Relaxed surfaces of NiO2 (Fd-3m)

Miller indices refer to the conventional cell with roughly a = 7.8 Å. A slab's termination, or an adsorbate's site, needn't be the most stable one. Unless it was free, the lattice is the bulk crystal's, which may come from another functional.

A (111) slab (24 Ni and 48 O atoms), relaxed in r2SCAN:
72
Lattice="5.5406 0 0 0 9.5966 0 0 0 27.5517" pbc="T T F"
O 2.051 4.404 7.681
Ni 0.682 3.471 7.808
O 0.015 7.56 7.818
O 3.836 9.552 7.834
O 0.937 8.543 7.862
O 4.424 3.633 8.044
O 0.307 1.829 8.145
O 3.262 1.051 8.165
O 2.952 6.797 8.182
Ni 3.44 5.096 8.52
Ni 4.168 8.004 9.011
Ni 1.461 7.314 9.109
Ni 4.383 2.173 9.167
O 1.474 5.793 10.24
O 3.058 2.955 10.313
O 4.208 5.497 10.276
O 0.145 7.927 10.312
O 2.754 7.948 10.297
O 0.013 3.055 10.42
O 1.513 0.765 10.545
O 4.338 0.835 10.464
Ni 0.086 6.352 11.344
Ni 4.259 3.91 11.372
Ni 2.857 6.349 11.351
Ni 2.913 1.528 11.48
Ni 0.142 1.564 11.5
Ni 1.477 8.793 11.469
O 1.48 7.138 12.316
O 4.281 2.373 12.407
O 3.005 4.835 12.406
O 5.495 4.834 12.396
O 4.239 6.944 12.419
O 1.532 2.2 12.548
O 0.258 0.047 12.567
O 2.728 0.034 12.577
Ni 4.275 5.521 13.616
Ni 1.481 0.768 13.75
O 4.326 4.103 14.829
O 3.037 6.21 14.804
O 5.525 6.242 14.799
O 0.233 1.476 14.947
O 2.709 1.467 14.949
O 1.437 8.923 14.895
O 1.54 3.885 15.035
O 4.223 8.798 14.98
Ni 2.93 4.722 15.897
Ni 0.176 4.763 15.9
Ni 4.247 7.144 15.874
Ni 1.497 2.315 16.039
Ni 0.048 9.53 15.994
Ni 2.831 9.514 15.965
O 4.309 5.515 16.858
O 2.918 7.939 16.903
O 1.451 0.705 16.955
O 1.589 5.396 16.981
O 5.436 7.994 16.992
O 4.188 0.499 17.085
O 2.915 3.286 17.136
O 0.239 3.359 17.168
Ni 3.987 8.586 18.228
Ni 1.619 4.03 18.269
Ni 4.421 4.189 18.332
O 2.983 4.79 19.257
O 0.438 4.941 19.274
O 2 1.486 19.375
O 1.33 2.698 19.571
Ni 1.933 6.231 19.643
O 3.285 7.521 19.603
O 4.889 9.249 19.616
O 1.573 0.598 20.117
Ni 4.905 7.721 20.387
O 0.848 7.051 20.722

A (111) slab (24 Ni and 48 O atoms), relaxed in r2SCAN:
72
Lattice="5.5406 0 0 0 9.5966 0 0 0 27.5517" pbc="T T F"
O 2.007 4.4 7.69
O 5.49 7.528 7.832
O 3.771 9.535 7.846
Ni 0.635 3.475 7.871
O 0.87 8.512 7.875
O 4.367 3.622 8.059
O 3.206 1.038 8.167
O 0.252 1.826 8.178
O 2.893 6.784 8.191
Ni 3.393 5.087 8.536
Ni 4.106 7.978 9.029
Ni 1.399 7.286 9.122
Ni 4.315 2.167 9.181
O 2.988 2.951 10.339
O 4.144 5.483 10.31
O 1.414 5.771 10.267
O 0.084 7.907 10.321
O 2.691 7.925 10.311
O 5.481 3.046 10.443
O 1.441 0.748 10.543
O 4.263 0.822 10.468
Ni 4.193 3.9 11.408
Ni 0.023 6.338 11.37
Ni 2.796 6.336 11.382
Ni 0.067 1.541 11.504
Ni 2.842 1.509 11.485
Ni 1.407 8.771 11.466
O 1.42 7.13 12.338
O 4.21 2.35 12.421
O 5.433 4.831 12.433
O 4.181 6.947 12.442
O 2.956 4.834 12.458
O 0.174 0.01 12.553
O 1.457 2.162 12.556
O 2.656 9.595 12.565
Ni 1.402 0.72 13.734
Ni 4.229 5.54 13.666
O 0.162 1.445 14.914
O 2.65 1.422 14.882
O 4.298 4.107 14.851
O 3.012 6.226 14.882
O 5.455 6.275 14.882
O 1.36 8.89 14.921
O 1.497 3.92 14.967
O 4.161 8.721 15.041
Ni 1.445 2.326 15.945
Ni 0.147 4.74 15.931
Ni 2.897 4.689 15.91
Ni 4.188 7.148 15.993
Ni 2.756 9.521 15.956
Ni 5.523 9.536 16.011
O 1.388 0.746 16.908
O 2.774 3.148 16.939
O 4.112 0.584 17.047
O 1.56 5.368 16.958
O 4.3 5.496 16.952
O 2.853 8.003 16.999
O 0.296 3.265 17.067
O 5.328 8.047 17.137
Ni 1.684 3.907 18.207
Ni 3.897 8.829 18.283
Ni 4.576 5.299 18.775
O 2.465 0.189 19.182
O 3.003 4.727 19.23
O 1.641 2.281 19.294
O 0.675 5.042 19.331
O 2.731 1.509 19.468
O 3.769 7.209 19.495
O 4.939 9.454 19.611
Ni 2.075 6.172 19.75
Ni 5.195 7.976 20.357
O 1.097 7.237 20.679

A (111) slab (12 Ni and 24 O atoms), relaxed in r2SCAN with the first 12 atoms held:
36
Lattice="5.5406 0 0 -2.7703 4.7983 0 0 0 26.3596" pbc="T T F"
Ni 1.385 2.399 11.514
O 1.385 0.973 12.706
O 0.15 3.112 12.706
O 2.621 3.112 12.706
O 4.155 0.8 12.828
Ni 0 1.599 13.776
Ni 2.77 1.599 13.776
Ni 1.385 3.999 13.776
O 1.385 2.399 14.724
O 2.92 0.086 14.846
O 5.391 0.086 14.846
O 4.155 2.226 14.846
Ni -1.385 3.999 7.132
O -1.385 2.498 8.152
O -2.684 4.749 8.152
O -0.086 4.749 8.152
O 1.385 2.399 8.263
Ni 1.385 0.808 9.228
Ni 0.007 3.195 9.228
Ni 2.763 3.195 9.228
O -1.385 3.999 10.161
O 0.149 1.686 10.292
O 2.621 1.686 10.292
O 1.385 3.826 10.292
Ni 4.155 0.8 16.062
O -0.153 1.511 17.231
O 2.923 1.511 17.231
O 1.385 4.175 17.231
O -1.385 3.999 17.344
Ni -1.385 2.416 18.319
Ni -2.756 4.79 18.319
Ni -0.015 4.79 18.319
O 1.385 0.651 19.289
O 4.155 0.8 19.266
O -0.128 3.273 19.289
O 2.899 3.273 19.289

A (311) slab (40 Ni and 80 O atoms), relaxed in r2SCAN:
120
Lattice="5.5406 0 0 0 18.3761 0 0 0 25.7926" pbc="T T F"
O 1.009 14.803 6.591
O 2.134 14.175 6.845
O 4.405 0.507 7.357
O 4.668 4.908 7.505
O 1.561 0.289 7.61
O 2.448 5.365 7.643
O 1.37 9.967 7.631
O 4.118 9.8 7.759
Ni 3.283 3.886 7.938
Ni 0.193 1.498 7.985
Ni 3.038 1.335 8.102
Ni 3.845 6.312 8.192
Ni 1.396 15.333 8.178
Ni 0.021 10.91 8.294
Ni 2.699 10.924 8.3
O 4.303 2.544 8.508
O 1.723 2.643 8.53
O 1.347 12.02 8.689
O 5.243 7.494 8.803
O 0.192 16.584 8.844
O 2.773 7.658 8.89
O 4.143 12.004 8.875
O 2.693 16.524 8.856
Ni 1.482 17.847 9.301
Ni 4.094 8.831 9.357
O 0.308 0.837 9.721
O 2.725 0.763 9.812
O 3.995 5.684 9.912
O 5.378 10.094 9.885
O 2.904 10.154 9.914
O 1.295 5.595 10.042
O 1.469 14.736 9.958
O 4.228 14.645 10.14
Ni 1.504 2.08 10.381
Ni 5.426 6.721 10.491
Ni 2.647 6.783 10.526
Ni 0.077 15.817 10.536
Ni 4.173 11.308 10.612
Ni 2.845 15.818 10.552
O 1.454 16.991 10.944
O 0.207 3.277 11.045
O 4.066 7.899 10.966
O 2.657 3.349 11.094
O 4.235 16.91 11.125
O 1.248 7.809 11.152
O 2.951 12.501 11.321
O 5.438 12.473 11.313
Ni 1.356 4.616 11.615
Ni 4.213 13.777 11.784
O 1.429 1.448 12.119
O 0.067 5.876 12.15
O 2.52 5.936 12.178
O 2.989 15.082 12.246
O 5.468 15.068 12.236
O 4.192 1.348 12.332
O 4.191 10.636 12.362
O 1.407 10.557 12.546
Ni 0.035 2.509 12.75
Ni 2.808 2.521 12.762
Ni 1.262 7.11 12.875
Ni 4.235 16.298 12.875
Ni 0.035 11.711 13
Ni 2.808 11.7 12.988
O 1.407 3.664 13.204
O 4.191 3.585 13.388
O 4.192 12.873 13.418
O 2.989 17.515 13.503
O 5.468 17.528 13.514
O 0.067 8.345 13.6
O 2.52 8.285 13.572
O 1.429 12.773 13.631
Ni 4.213 0.444 13.965
Ni 1.356 9.604 14.135
O 2.952 1.72 14.429
O 5.438 1.748 14.437
O 1.248 6.412 14.598
O 4.235 15.687 14.625
O 0.207 10.944 14.705
O 2.657 10.872 14.656
O 4.066 6.322 14.784
O 1.454 15.606 14.806
Ni 4.173 2.913 15.138
Ni 2.647 7.437 15.224
Ni 0.077 16.78 15.213
Ni 2.845 16.779 15.198
Ni 5.426 7.499 15.259
Ni 1.504 12.141 15.369
O 4.228 17.952 15.609
O 1.295 8.626 15.708
O 2.904 4.067 15.836
O 3.995 8.537 15.838
O 1.469 17.861 15.791
O 5.378 4.127 15.866
O 2.725 13.458 15.938
O 0.308 13.384 16.029
Ni 4.094 5.39 16.393
Ni 1.482 14.75 16.449
O 4.143 2.216 16.874
O 2.772 6.562 16.86
O 5.243 6.727 16.947
O 0.192 16.014 16.905
O 2.693 16.073 16.893
O 1.347 2.2 17.061
O 1.723 11.578 17.22
O 4.303 11.677 17.242
Ni 2.699 3.297 17.45
Ni 0.021 3.311 17.457
Ni 3.845 7.909 17.558
Ni 3.038 12.886 17.648
Ni 1.396 17.265 17.571
Ni 3.282 10.335 17.812
Ni 0.193 12.723 17.765
O 4.118 4.421 17.991
O 1.37 4.254 18.119
O 2.448 8.856 18.107
O 1.561 13.932 18.14
O 4.668 9.313 18.245
O 4.404 13.714 18.393
O 2.135 0.046 18.905
O 1.01 17.793 19.159

A (211) slab (28 Ni and 56 O atoms), relaxed in r2SCAN with the first 30 atoms held:
84
Lattice="5.5406 0 0 0 13.5717 0 0 0 25.0032" pbc="T T F"
O 2.92 5.716 10.902
O 5.391 5.716 10.902
Ni 0 2.262 10.989
Ni 2.77 2.262 10.989
O 0.15 12.38 11.075
O 2.621 12.38 11.075
O 4.155 3.332 11.615
Ni 1.385 0 11.788
O 1.385 3.21 11.788
Ni 4.155 6.786 11.788
O 1.385 10.362 11.788
O 4.155 10.24 11.961
O 0.15 1.192 12.502
O 2.621 1.192 12.502
Ni 0 11.31 12.588
Ni 2.77 11.31 12.588
O 2.92 7.856 12.674
O 5.391 7.856 12.674
O 1.385 12.38 13.215
Ni 1.385 2.262 13.388
O 4.155 5.838 13.388
Ni 4.155 9.048 13.388
O 4.155 12.257 13.388
O 1.385 5.716 13.561
O 2.92 10.24 14.101
O 5.391 10.24 14.101
Ni 0 6.786 14.187
Ni 2.77 6.786 14.187
O 0.15 3.332 14.274
O 2.621 3.332 14.274
O 4.155 1.229 6.472
O 4.155 10.484 6.892
Ni 1.385 6.784 7.099
O 1.385 10.17 7.084
O 3.087 1.72 7.178
O 5.224 1.72 7.178
O 0.084 7.835 7.836
O 2.686 7.835 7.836
Ni 2.807 11.195 7.785
Ni 5.504 11.195 7.785
Ni 4.155 2.398 8.484
Ni 1.385 8.991 8.54
O 1.385 12.164 8.55
O 4.155 12.223 8.478
O 1.385 5.755 8.583
O 4.155 5.678 8.739
O 0.165 10.144 9.304
O 2.606 10.144 9.304
Ni 2.779 6.75 9.374
Ni 5.532 6.75 9.374
O 2.926 3.33 9.474
O 5.385 3.33 9.474
O 1.385 7.813 9.981
Ni 4.155 13.002 10.09
O 4.155 1.23 10.218
Ni 4.155 4.514 10.198
O 4.155 7.71 10.161
Ni 1.385 11.246 10.166
O 1.385 1.184 10.353
O 4.155 7.865 14.82
O 1.385 1.311 14.962
Ni 1.385 4.511 14.996
O 1.385 7.736 14.982
Ni 4.155 11.306 14.998
O 4.155 1.185 15.172
O 0.142 5.713 15.706
O 2.629 5.713 15.706
Ni 2.787 2.255 15.817
Ni 5.523 2.255 15.817
O 2.923 12.333 15.901
O 5.388 12.333 15.901
O 4.155 3.248 16.429
O 1.385 3.336 16.431
Ni 4.155 0.065 16.609
Ni 1.385 6.776 16.572
O 4.155 10.32 16.571
O 2.835 1.1 17.186
O 5.476 1.1 17.186
Ni 2.822 11.343 17.43
Ni 5.489 11.343 17.43
O 0.721 7.973 17.786
O 2.049 7.973 17.786
O 4.155 12.408 18.07
O 1.385 10.994 18.271

A (210) slab (24 Ni and 48 O atoms), relaxed in r2SCAN:
72
Lattice="7.8356 0 0 -3.9178 8.7605 0 0 0 23.9005" pbc="T T F"
O 5.951 2.748 6.194
O 4.72 2.253 6.25
O 2.758 1.083 6.985
Ni 4.37 0.575 7.114
O 5.981 0.056 7.248
Ni 5.879 4.208 7.181
O -0.144 4.412 7.312
O 1.668 6.331 7.889
Ni 1.682 1.751 8.04
O -1.985 5.942 7.97
Ni -0.061 6.156 8.012
O -0.154 1.863 8.255
O 0.061 7.969 8.408
Ni 1.874 7.898 8.784
O 1.675 3.363 8.948
O 5.833 3.673 8.917
Ni -0.153 3.546 8.981
O 3.706 7.943 9.052
O -0.266 5.308 9.629
O 1.688 1.017 9.718
Ni -2.118 5.312 9.749
O 5.832 0.735 9.827
Ni -0.174 0.881 9.818
O 3.868 5.308 9.89
O -0.042 2.597 10.572
Ni 3.742 7.008 10.636
O 1.888 7.134 10.551
Ni 1.818 2.624 10.653
O -2.24 6.91 10.682
O 3.677 2.67 10.774
O 3.633 8.688 11.397
Ni 3.777 4.387 11.506
O 5.618 4.564 11.454
Ni 1.781 8.725 11.502
O 1.926 4.236 11.555
O 3.847 0.05 11.65
O 1.926 1.896 12.346
O 3.847 6.082 12.25
O 5.618 1.568 12.446
Ni 3.777 1.745 12.395
Ni -2.137 6.168 12.398
O -0.285 6.205 12.503
O 3.677 3.462 13.127
Ni 1.818 3.509 13.248
O 1.678 7.983 13.218
O -0.042 3.535 13.329
O -2.03 7.759 13.35
Ni -0.176 7.884 13.264
O 3.868 0.824 14.01
Ni -0.174 5.252 14.082
O -2.004 5.398 14.073
Ni 5.718 0.82 14.151
O 1.688 5.115 14.182
O -0.266 0.825 14.272
O -0.212 6.95 14.848
Ni -0.153 2.586 14.92
O 5.833 2.46 14.983
O 1.675 2.769 14.952
Ni -2.044 6.995 15.116
O 3.978 6.924 15.493
O -0.154 4.269 15.646
O 5.851 0.19 15.93
Ni 1.682 4.381 15.861
Ni 3.857 8.737 15.889
O -2.25 8.562 16.011
O -0.144 1.721 16.588
Ni 5.879 1.924 16.719
O -1.855 6.076 16.652
Ni 4.37 5.558 16.786
O 2.758 5.05 16.915
O 5.951 3.385 17.707
O 4.72 3.879 17.65
